Relaxed structures from a DFT study of Ir(CH2CHCH)(CO)3 adsorbed on Al/Ir-terminated IrAl(110)

They can include metastable forms and reference structures, such as a clean host or a free molecule. Learned potentials proposed many of the starting structures, and made any amorphous part.

A slab (Al56C6H4Ir57O3), relaxed in rev-vdW-DF2 with the first 56 atoms held:
126
Lattice="14.7277 0 0 -4.9092 12.1497 0 0 0 25" pbc="T T F"
Al 3.682 0 6
Al 11.046 0 6
Ir 1.227 0.868 6
Ir 8.591 0.868 6
Al 6.137 1.736 6
Al 13.5 1.736 6
Ir 3.682 2.603 6
Ir 11.046 2.603 6
Al 1.227 3.471 6
Al 8.591 3.471 6
Ir -1.227 4.339 6
Ir 6.137 4.339 6
Al 3.682 5.207 6
Al 11.046 5.207 6
Ir 1.227 6.075 6
Ir 8.591 6.075 6
Al -1.227 6.943 6
Al 6.137 6.943 6
Ir 3.682 7.811 6
Ir 11.046 7.811 6
Al 1.227 8.678 6
Al 8.591 8.678 6
Ir -1.227 9.546 6
Ir 6.137 9.546 6
Al -3.682 10.414 6
Al 3.682 10.414 6
Ir 1.227 11.282 6
Ir 8.591 11.282 6
Al 0 0 8.126
Al 7.364 0 8.126
Ir 4.909 0.868 8.126
Ir 12.273 0.868 8.126
Al 2.455 1.736 8.126
Al 9.819 1.736 8.126
Ir 0 2.603 8.126
Ir 7.364 2.603 8.126
Al 4.909 3.471 8.126
Al 12.273 3.471 8.126
Ir 2.455 4.339 8.126
Ir 9.819 4.339 8.126
Al 0 5.207 8.126
Al 7.364 5.207 8.126
Ir -2.455 6.075 8.126
Ir 4.909 6.075 8.126
Al 2.455 6.943 8.126
Al 9.819 6.943 8.126
Ir 0 7.811 8.126
Ir 7.364 7.811 8.126
Al -2.455 8.678 8.126
Al 4.909 8.678 8.126
Ir 2.455 9.546 8.126
Ir 9.819 9.546 8.126
Al 0 10.414 8.126
Al 7.364 10.414 8.126
Ir -2.455 11.282 8.126
Ir 4.909 11.282 8.126
Ir 1.252 0.836 10.208
Ir 8.588 0.864 10.191
Ir 3.686 2.606 10.193
Ir 11.036 2.605 10.191
Ir 6.137 4.347 10.191
Ir -1.247 4.353 10.184
Ir 1.214 6.115 10.221
Ir 8.595 6.078 10.2
Ir 3.679 7.82 10.2
Ir 11.045 7.803 10.222
Ir 6.137 9.541 10.196
Ir -1.234 9.552 10.242
Ir 1.226 11.283 10.193
Ir 8.6 11.252 10.214
Al 3.692 0.012 10.28
Al 6.143 1.744 10.259
Al 13.499 1.733 10.253
Al 1.231 3.474 10.256
Al 8.586 3.47 10.265
Al 3.683 5.215 10.259
Al 11.025 5.191 10.269
Al -1.228 6.937 10.28
Al 6.134 6.943 10.261
Al 1.234 8.686 10.288
Al 8.591 8.671 10.281
Al -3.685 10.41 10.318
Al 3.684 10.416 10.26
Al 6.133 12.146 10.259
Ir -0.009 2.615 12.249
Ir 4.942 0.902 12.268
Ir 12.247 0.871 12.259
Ir 7.361 2.61 12.27
Ir 2.484 4.349 12.266
Ir 9.798 4.327 12.278
Ir -2.417 6.029 12.349
Ir 4.91 6.082 12.27
Ir 7.348 7.801 12.27
Ir 2.47 9.568 12.281
Ir 4.898 11.286 12.27
Al 14.687 0.067 12.431
Al 0.05 5.15 12.417
Ir -0.03 7.737 12.392
Al -2.44 8.625 12.36
Ir 9.745 9.595 12.416
Al 0.034 10.437 12.407
Ir -2.451 11.397 12.443
Al 7.382 0.027 12.528
Al 9.798 1.73 12.521
Al 2.458 1.802 12.493
Al 12.257 3.443 12.485
Al 4.93 3.495 12.529
Al 7.352 5.2 12.514
Al 9.829 6.934 12.49
Al 2.476 6.956 12.503
Al 4.912 8.681 12.517
Al 7.301 10.427 12.513
C -1.088 8.639 14.239
C -1.852 6.231 14.455
C -0.781 7.268 14.499
Ir -3.172 9.539 14.537
C 9.627 10.01 14.528
C -2.341 11.409 14.485
H -0.377 9.338 14.705
H -1.514 5.279 14.886
H 11.969 6.558 14.982
H 0.107 7.04 15.103
O 8.684 10.288 15.198
O -1.973 12.131 15.35
C -3.013 9.027 16.333
O -2.892 8.648 17.419

A slab (Al56C6H4Ir57O3), relaxed in rev-vdW-DF2 with the first 56 atoms held:
126
Lattice="14.7277 0 0 -4.9092 12.1497 0 0 0 25" pbc="T T F"
Al 3.682 0 6
Al 11.046 0 6
Ir 1.227 0.868 6
Ir 8.591 0.868 6
Al 6.137 1.736 6
Al 13.5 1.736 6
Ir 3.682 2.603 6
Ir 11.046 2.603 6
Al 1.227 3.471 6
Al 8.591 3.471 6
Ir -1.227 4.339 6
Ir 6.137 4.339 6
Al 3.682 5.207 6
Al 11.046 5.207 6
Ir 1.227 6.075 6
Ir 8.591 6.075 6
Al -1.227 6.943 6
Al 6.137 6.943 6
Ir 3.682 7.811 6
Ir 11.046 7.811 6
Al 1.227 8.678 6
Al 8.591 8.678 6
Ir -1.227 9.546 6
Ir 6.137 9.546 6
Al -3.682 10.414 6
Al 3.682 10.414 6
Ir 1.227 11.282 6
Ir 8.591 11.282 6
Al 0 0 8.126
Al 7.364 0 8.126
Ir 4.909 0.868 8.126
Ir 12.273 0.868 8.126
Al 2.455 1.736 8.126
Al 9.819 1.736 8.126
Ir 0 2.603 8.126
Ir 7.364 2.603 8.126
Al 4.909 3.471 8.126
Al 12.273 3.471 8.126
Ir 2.455 4.339 8.126
Ir 9.819 4.339 8.126
Al 0 5.207 8.126
Al 7.364 5.207 8.126
Ir -2.455 6.075 8.126
Ir 4.909 6.075 8.126
Al 2.455 6.943 8.126
Al 9.819 6.943 8.126
Ir 0 7.811 8.126
Ir 7.364 7.811 8.126
Al -2.455 8.678 8.126
Al 4.909 8.678 8.126
Ir 2.455 9.546 8.126
Ir 9.819 9.546 8.126
Al 0 10.414 8.126
Al 7.364 10.414 8.126
Ir -2.455 11.282 8.126
Ir 4.909 11.282 8.126
Ir 1.226 0.874 10.197
Ir 8.593 0.863 10.192
Ir 3.657 2.623 10.228
Ir 11.048 2.604 10.192
Ir -1.234 4.331 10.18
Ir 6.115 4.376 10.235
Al 11.031 5.198 10.248
Ir 1.203 6.103 10.21
Ir 8.593 6.075 10.193
Ir 3.721 7.777 10.209
Ir 11.044 7.809 10.192
Ir -1.2 9.503 10.232
Ir 6.136 9.545 10.195
Ir 1.238 11.271 10.212
Ir 8.594 11.278 10.192
Al 11.051 0.004 10.263
Al 6.134 1.736 10.269
Al 13.501 1.73 10.258
Al 1.233 3.475 10.293
Al 8.589 3.467 10.261
Al 3.676 5.198 10.281
Al -1.254 6.931 10.267
Al 6.164 6.95 10.273
Al 1.235 8.69 10.301
Al 8.603 8.685 10.254
Al -3.673 10.417 10.266
Al 3.687 10.418 10.267
Al -1.227 12.144 10.262
Ir 4.902 0.85 12.274
Ir 12.286 0.87 12.267
Ir -0.025 2.587 12.277
Ir 7.383 2.595 12.265
Ir 9.825 4.325 12.271
Ir 2.487 4.404 12.342
Ir 12.214 6.047 12.253
Al 2.47 6.994 12.291
Ir 7.408 7.834 12.258
Ir 2.49 9.564 12.303
Ir 9.822 9.552 12.272
Ir -2.454 11.286 12.27
Ir 4.923 11.306 12.268
Al -0.071 5.136 12.351
Ir 4.989 6.019 12.441
Ir -0.045 7.779 12.4
Al 4.956 8.729 12.435
Al 7.371 0.014 12.523
Al 2.44 1.745 12.515
Al 9.834 1.74 12.521
Al 4.928 3.403 12.471
Al 12.25 3.448 12.536
Al 7.435 5.194 12.475
Al 9.816 6.943 12.528
Al -2.49 8.685 12.477
Al 0.001 10.417 12.476
Al 7.386 10.44 12.504
Al -4.903 12.137 12.523
C 2.064 6.003 14.082
C 0.639 6.504 14.185
C 5 5.747 14.435
H -0.07 5.7 14.481
Ir 3.742 7.447 14.508
C 0.155 7.806 14.562
H 2.25 5.188 14.796
H 0.879 8.562 14.87
H -0.8 7.845 15.09
C 5.153 8.554 15.182
O 5.428 5.061 15.298
O 5.936 9.158 15.775
C 2.837 7.649 16.155
O 2.29 7.744 17.166

A slab (Al56C6H4Ir57O3), relaxed in rev-vdW-DF2 with the first 56 atoms held:
126
Lattice="14.7277 0 0 -4.9092 12.1497 0 0 0 25" pbc="T T F"
Al 3.682 0 6
Al 11.046 0 6
Ir 1.227 0.868 6
Ir 8.591 0.868 6
Al 6.137 1.736 6
Al 13.5 1.736 6
Ir 3.682 2.603 6
Ir 11.046 2.603 6
Al 1.227 3.471 6
Al 8.591 3.471 6
Ir -1.227 4.339 6
Ir 6.137 4.339 6
Al 3.682 5.207 6
Al 11.046 5.207 6
Ir 1.227 6.075 6
Ir 8.591 6.075 6
Al -1.227 6.943 6
Al 6.137 6.943 6
Ir 3.682 7.811 6
Ir 11.046 7.811 6
Al 1.227 8.678 6
Al 8.591 8.678 6
Ir -1.227 9.546 6
Ir 6.137 9.546 6
Al -3.682 10.414 6
Al 3.682 10.414 6
Ir 1.227 11.282 6
Ir 8.591 11.282 6
Al 0 0 8.126
Al 7.364 0 8.126
Ir 4.909 0.868 8.126
Ir 12.273 0.868 8.126
Al 2.455 1.736 8.126
Al 9.819 1.736 8.126
Ir 0 2.603 8.126
Ir 7.364 2.603 8.126
Al 4.909 3.471 8.126
Al 12.273 3.471 8.126
Ir 2.455 4.339 8.126
Ir 9.819 4.339 8.126
Al 0 5.207 8.126
Al 7.364 5.207 8.126
Ir -2.455 6.075 8.126
Ir 4.909 6.075 8.126
Al 2.455 6.943 8.126
Al 9.819 6.943 8.126
Ir 0 7.811 8.126
Ir 7.364 7.811 8.126
Al -2.455 8.678 8.126
Al 4.909 8.678 8.126
Ir 2.455 9.546 8.126
Ir 9.819 9.546 8.126
Al 0 10.414 8.126
Al 7.364 10.414 8.126
Ir -2.455 11.282 8.126
Ir 4.909 11.282 8.126
Ir 1.229 0.867 10.194
Ir 8.579 0.905 10.224
Ir 3.671 2.621 10.23
Ir 11.045 2.61 10.198
Ir -1.224 4.332 10.201
Ir 6.139 4.336 10.229
Ir 1.241 6.035 10.222
Ir 8.591 6.071 10.201
Ir 3.702 7.797 10.185
Ir 11.045 7.805 10.193
Ir -1.234 9.544 10.194
Ir 6.148 9.543 10.192
Ir 1.213 11.283 10.187
Ir 8.594 11.286 10.192
Al 11.05 0.004 10.259
Al 6.125 1.727 10.29
Al 13.5 1.736 10.263
Al 1.219 3.465 10.287
Al 8.588 3.479 10.294
Al 3.684 5.213 10.281
Al 11.048 5.207 10.264
Al -1.227 6.938 10.261
Al 6.16 6.957 10.267
Al 1.223 8.673 10.256
Al 8.599 8.681 10.265
Al -3.683 10.41 10.265
Al 3.687 10.415 10.254
Al -1.229 12.146 10.266
Ir 4.961 0.797 12.324
Ir 12.285 0.865 12.271
Ir -0.001 2.584 12.282
Ir 9.836 4.35 12.28
Ir -2.454 6.072 12.271
Ir 4.874 6.117 12.342
Ir -0.026 7.812 12.267
Ir 7.387 7.824 12.278
Ir 2.464 9.527 12.254
Ir 9.824 9.546 12.27
Ir -2.457 11.27 12.27
Ir 4.93 11.284 12.257
Al 2.461 1.708 12.419
Ir 7.371 2.553 12.431
Al 4.894 3.499 12.399
Ir 2.486 4.412 12.394
Al 2.405 6.997 12.419
Al 2.479 12.064 12.424
Al 9.868 1.731 12.504
Al 12.28 3.471 12.514
Al -0.018 5.202 12.503
Al 7.355 5.216 12.465
Al 9.835 6.955 12.517
Al -2.468 8.669 12.521
Al 4.924 8.705 12.485
Al 0.003 10.386 12.519
Al 7.379 10.421 12.517
Al 9.814 12.129 12.516
C 3.514 3.49 14.221
C 7.525 1.933 14.401
C 4.359 5.883 14.445
C 3.267 4.872 14.497
Ir 5.544 2.385 14.575
H 2.776 2.828 14.692
H 5.27 5.532 14.946
H 4.055 6.835 14.9
O 8.425 1.589 15.106
H 2.393 5.12 15.114
C 4.802 0.855 15.409
O -0.551 12.114 15.997
C 5.928 3.467 16.078
O 6.153 4.057 17.045
